Relaxed crystal structures

InSe (I4/mcm), relaxed in r2SCAN+rVV10:
{"group": "I4/mcm", "cell": {"a": 8.034, "c": 6.779}, "sites": [["In", "4a", 0, 0, 0.25], ["In", "4b", 0, 0.5, 0.25], ["Se", "8h", 0.1754, 0.6754, 0]]}

In9Se8 (P-6m2), relaxed in r2SCAN+rVV10:
{"group": "P-6m2", "cell": {"a": 8.069, "c": 9.911}, "sites": [["In", "1b", 0, 0, 0.5], ["In", "2g", 0, 0, 0.1389], ["In", "6n", 0.5038, 0.4962, 0.1424], ["Se", "6n", 0.1659, 0.8341, 0.2693], ["Se", "2i", "2/3", "1/3", 0.2804]]}

In9Se8 (P-6m2), relaxed in r2SCAN+rVV10:
{"group": "P-6m2", "cell": {"a": 8.084, "c": 9.651}, "sites": [["In", "1d", "1/3", "2/3", 0.5], ["In", "2g", 0, 0, 0.1445], ["In", "6n", 0.5017, 0.4983, 0.1446], ["Se", "6n", 0.168, 0.832, 0.278], ["Se", "2i", "2/3", "1/3", 0.2793]]}

In15Se14 (R-3), relaxed in r2SCAN+rVV10:
{"group": "R-3", "cell": {"a": 10.782, "c": 26.612}, "sites": [["In", "3a", 0, 0, 0], ["In", "6c", 0, 0, 0.553], ["In", "18f", 0.2815, 0.8577, 0.5513], ["In", "18f", 0.7234, 0.1521, 0.5535], ["Se", "6c", 0, 0, 0.2682], ["Se", "18f", 0.9566, 0.192, 0.6011], ["Se", "18f", 0.3851, 0.4754, 0.5972]]}

HgIn14Se14 (R3), relaxed in r2SCAN+rVV10:
{"group": "R3", "cell": {"a": 10.694, "c": 26.657}, "sites": [["In", "3a", 0, 0, 0], ["Hg", "3a", 0, 0, 0.5452], ["In", "3a", 0, 0, 0.4453], ["In", "9b", 0.2801, 0.8629, 0.552], ["In", "9b", 0.7191, 0.141, 0.4507], ["In", "9b", 0.7298, 0.1535, 0.5553], ["In", "9b", 0.2744, 0.8475, 0.4477], ["Se", "3a", 0, 0, 0.2685], ["Se", "3a", 0, 0, 0.7329], ["Se", "9b", 0.9573, 0.1921, 0.6035], ["Se", "9b", 0.043, 0.8049, 0.3974], ["Se", "9b", 0.3839, 0.475, 0.5966], ["Se", "9b", 0.6151, 0.5245, 0.4041]]}

HgIn14Se14 (R3), relaxed in PBEsol:
{"group": "R3", "cell": {"a": 10.657, "c": 27.571}, "sites": [["In", "3a", 0, 0, 0], ["Hg", "3a", 0, 0, 0.5459], ["In", "3a", 0, 0, 0.4494], ["In", "9b", 0.2825, 0.8637, 0.5505], ["In", "9b", 0.7173, 0.1402, 0.4522], ["In", "9b", 0.7269, 0.151, 0.553], ["In", "9b", 0.2768, 0.8502, 0.4499], ["Se", "3a", 0, 0, 0.2646], ["Se", "3a", 0, 0, 0.7369], ["Se", "9b", 0.9557, 0.1919, 0.5997], ["Se", "9b", 0.0444, 0.8066, 0.4017], ["Se", "9b", 0.3817, 0.4756, 0.5945], ["Se", "9b", 0.6169, 0.5236, 0.4064]]}

In19Se18 (P-6m2), relaxed in r2SCAN+rVV10:
{"group": "P-6m2", "cell": {"a": 12.065, "c": 9.401}, "sites": [["In", "1b", 0, 0, 0.5], ["In", "6n", 0.1129, 0.8871, 0.1474], ["In", "6n", 0.4449, 0.5551, 0.1489], ["In", "6n", 0.7732, 0.2268, 0.1478], ["Se", "6n", 0.2226, 0.7774, 0.2853], ["Se", "6n", 0.5548, 0.4452, 0.289], ["Se", "6n", 0.8876, 0.1124, 0.2792]]}

In19Se18 (P-3m1), relaxed in r2SCAN+rVV10:
{"group": "P-3m1", "cell": {"a": 12.129, "c": 9.192}, "sites": [["In", "1b", 0, 0, 0.5], ["In", "2c", 0, 0, 0.1471], ["In", "2d", "1/3", "2/3", 0.1573], ["In", "2d", "1/3", "2/3", 0.85], ["In", "12j", 0.3406, 0.0017, 0.1523], ["Se", "6i", 0.1127, 0.8873, 0.2809], ["Se", "6i", 0.444, 0.556, 0.2984], ["Se", "6i", 0.7772, 0.2228, 0.2911]]}

In25Se24 (P-31m), relaxed in r2SCAN+rVV10:
{"group": "P-31m", "cell": {"a": 14.007, "c": 8.995}, "sites": [["In", "1b", 0, 0, 0.5], ["In", "2e", 0, 0, 0.1493], ["In", "12l", 0.1689, 0.8274, 0.155], ["In", "6k", 0.4996, 0, 0.1567], ["In", "4h", "1/3", "2/3", 0.1569], ["Se", "6k", 0.1704, 0, 0.2832], ["Se", "6k", 0.6665, 0, 0.2989], ["Se", "12l", 0.3354, 0.8334, 0.3009]]}

In25Se24 (C2/m), relaxed in r2SCAN+rVV10:
{"group": "C2/m", "cell": {"a": 14.058, "b": 24.331, "c": 9.831, "beta": 118.31}, "sites": [["In", "2c", 0, 0, 0.5], ["In", "4i", 0.0567, 0, 0.1596], ["In", "4i", 0.547, 0, 0.1605], ["In", "8j", 0.0563, 0.1723, 0.1609], ["In", "8j", 0.054, 0.3342, 0.1624], ["In", "8j", 0.3072, 0.0842, 0.1754], ["In", "8j", 0.7975, 0.0855, 0.147], ["In", "8j", 0.3045, 0.2502, 0.1624], ["Se", "4i", 0.7626, 0, 0.29], ["Se", "8j", 0.0145, 0.0858, 0.2925], ["Se", "4i", 0.2695, 0, 0.3157], ["Se", "8j", 0.2695, 0.1686, 0.3134], ["Se", "8j", 0.269, 0.3343, 0.3055], ["Se", "8j", 0.5212, 0.0831, 0.3128], ["Se", "8j", 0.5192, 0.2479, 0.3116]]}

In25Se24 (Cm), relaxed in r2SCAN+rVV10:
{"group": "Cm", "cell": {"a": 14.084, "b": 24.475, "c": 9.59, "beta": 119.3}, "sites": [["In", "2a", 0, 0, 0], ["In", "2a", 0.2529, 0, 0.1905], ["In", "2a", 0.1399, 0, 0.8432], ["In", "2a", 0.7364, 0, 0.193], ["In", "2a", 0.6268, 0, 0.8599], ["In", "4b", 0.2351, 0.1671, 0.1819], ["In", "4b", 0.124, 0.1673, 0.8497], ["In", "4b", 0.2355, 0.3321, 0.1881], ["In", "4b", 0.1224, 0.3318, 0.8537], ["In", "4b", 0.4887, 0.0826, 0.1885], ["In", "4b", 0.3785, 0.0825, 0.8538], ["In", "4b", 0.9827, 0.0904, 0.1985], ["In", "4b", 0.8624, 0.0976, 0.8447], ["In", "4b", 0.4832, 0.2487, 0.1862], ["In", "4b", 0.3709, 0.2474, 0.852], ["Se", "2a", 0.9514, 0, 0.3358], ["Se", "2a", 0.7529, 0, 0.7264], ["Se", "2a", 0.4677, 0, 0.3507], ["Se", "2a", 0.2497, 0, 0.6886], ["Se", "4b", 0.9516, 0.1722, 0.3488], ["Se", "4b", 0.7259, 0.1757, 0.6853], ["Se", "4b", 0.9511, 0.3348, 0.3336], ["Se", "4b", 0.742, 0.3362, 0.7025], ["Se", "4b", 0.7043, 0.0846, 0.3387], ["Se", "4b", 0.4959, 0.0834, 0.7063], ["Se", "4b", 0.2012, 0.0833, 0.3258], ["Se", "4b", 0.9935, 0.0832, 0.711], ["Se", "4b", 0.6988, 0.2511, 0.3319], ["Se", "4b", 0.488, 0.2501, 0.7044]]}
